Relaxed structures from a DFT study of gaseous TiF4(PMe3); name: tetrafluoro(trimethylphosphine)titanium

They can include metastable forms and fragments. An ion may have rearranged or come apart. Learned potentials proposed many of the starting structures.

The neutral form of TiF4(PMe3) (3 C, 4 F, 9 H, 1 P and 1 Ti atoms, singlet), relaxed in ωB97X-D3(BJ):
18
pbc="F F F"
Ti -0.233 0.791 2.27
F 0.777 2.108 1.641
F -0.406 1.372 3.938
F 0.551 -0.763 2.62
F -1.952 0.774 1.823
C 1.74 -0.372 -0.724
P 0.023 -0.075 -0.213
C -0.632 1.067 -1.464
C -0.827 -1.646 -0.543
H 1.803 -0.727 -1.763
H 2.31 0.563 -0.621
H 2.187 -1.122 -0.054
H -1.7 1.24 -1.264
H -0.107 2.029 -1.379
H -0.51 0.672 -2.484
H -1.898 -1.525 -0.329
H -0.427 -2.417 0.132
H -0.697 -1.97 -1.587

The cation of TiF4(PMe3) (3 C, 4 F, 9 H, 1 P and 1 Ti atoms, charge +1, doublet), relaxed in ωB97X-D3(BJ):
18
pbc="F F F"
Ti -1.488 -0.258 3.154
F 0.923 0.237 0.986
F -1.428 0.376 4.795
F -0.759 -1.799 2.629
F -1.849 0.748 1.694
C 1.981 -0.229 -1.397
P 0.488 0.104 -0.5
C -0.243 1.648 -0.959
C -0.652 -1.246 -0.601
H 1.747 -0.314 -2.469
H 2.696 0.592 -1.243
H 2.421 -1.174 -1.043
H -1.106 1.838 -0.304
H 0.497 2.456 -0.855
H -0.574 1.587 -2.008
H -1.599 -0.962 -0.123
H -0.227 -2.125 -0.093
H -0.828 -1.478 -1.663

The anion of TiF4(PMe3) (3 C, 4 F, 9 H, 1 P and 1 Ti atoms, charge -1, doublet), relaxed in ωB97X-D3(BJ):
18
pbc="F F F"
Ti -0.467 1.227 2.115
F 0.81 2.438 1.457
F -0.797 2.096 3.762
F 0.413 -0.42 2.561
F -2.255 0.837 1.68
C 1.748 -0.383 -0.431
P -0.021 0.023 -0.239
C -0.446 0.65 -1.91
C -0.798 -1.629 -0.252
H 1.949 -1.033 -1.299
H 2.315 0.555 -0.525
H 2.071 -0.879 0.497
H -1.53 0.83 -1.958
H 0.065 1.612 -2.069
H -0.158 -0.052 -2.711
H -1.891 -1.501 -0.227
H -0.499 -2.136 0.677
H -0.509 -2.235 -1.127

The neutral form of TiF3(PMe3) (3 C, 3 F, 9 H, 1 P and 1 Ti atoms, doublet), relaxed in ωB97X-D3(BJ):
17
pbc="F F F"
Ti -1.305 -1.993 0.611
F -0.095 -3.304 0.286
F -1.158 -1.405 2.364
F -2.912 -1.669 -0.151
C 1.598 -0.008 0.735
P 0.004 0.015 -0.129
C -0.808 1.536 0.433
C 0.412 0.314 -1.873
H 2.175 -0.884 0.404
H 1.402 -0.114 1.812
H 2.175 0.909 0.547
H -0.179 2.421 0.254
H -1.014 1.437 1.509
H -1.767 1.653 -0.092
H -0.517 0.407 -2.453
H 1.011 1.229 -1.993
H 0.978 -0.545 -2.264

The cation of TiF3(PMe3) (3 C, 3 F, 9 H, 1 P and 1 Ti atoms, charge +1, singlet), relaxed in ωB97X-D3(BJ):
17
pbc="F F F"
Ti 0.093 -0.755 2.216
F 1.435 -1.834 2.066
F -1.485 -1.453 2.339
F 0.371 0.752 3.017
C -1.387 1.182 -0.329
P -0.008 0.044 -0.124
C -0.228 -1.354 -1.235
C 1.524 0.892 -0.542
H -1.261 2.046 0.34
H -1.422 1.535 -1.372
H -2.331 0.672 -0.088
H 0.614 -2.053 -1.127
H -1.165 -1.878 -0.995
H -0.27 -0.996 -2.275
H 2.374 0.203 -0.428
H 1.479 1.242 -1.585
H 1.666 1.756 0.124

The anion of TiF3(PMe3) (3 C, 3 F, 9 H, 1 P and 1 Ti atoms, charge -1, triplet), relaxed in ωB97X-D3(BJ):
17
pbc="F F F"
Ti -1.234 -2.009 0.665
F -0.974 -3.173 -0.856
F -0.345 -2.558 2.292
F -3.037 -1.351 0.891
C 1.566 0.323 0.873
P -0.025 -0.042 0.018
C -0.861 1.59 0.205
C 0.526 0.088 -1.736
H 2.256 -0.518 0.706
H 1.376 0.383 1.955
H 2.034 1.26 0.523
H -0.241 2.431 -0.149
H -1.111 1.738 1.266
H -1.808 1.564 -0.356
H -0.361 0.055 -2.386
H 1.098 1.01 -1.937
H 1.141 -0.793 -1.975
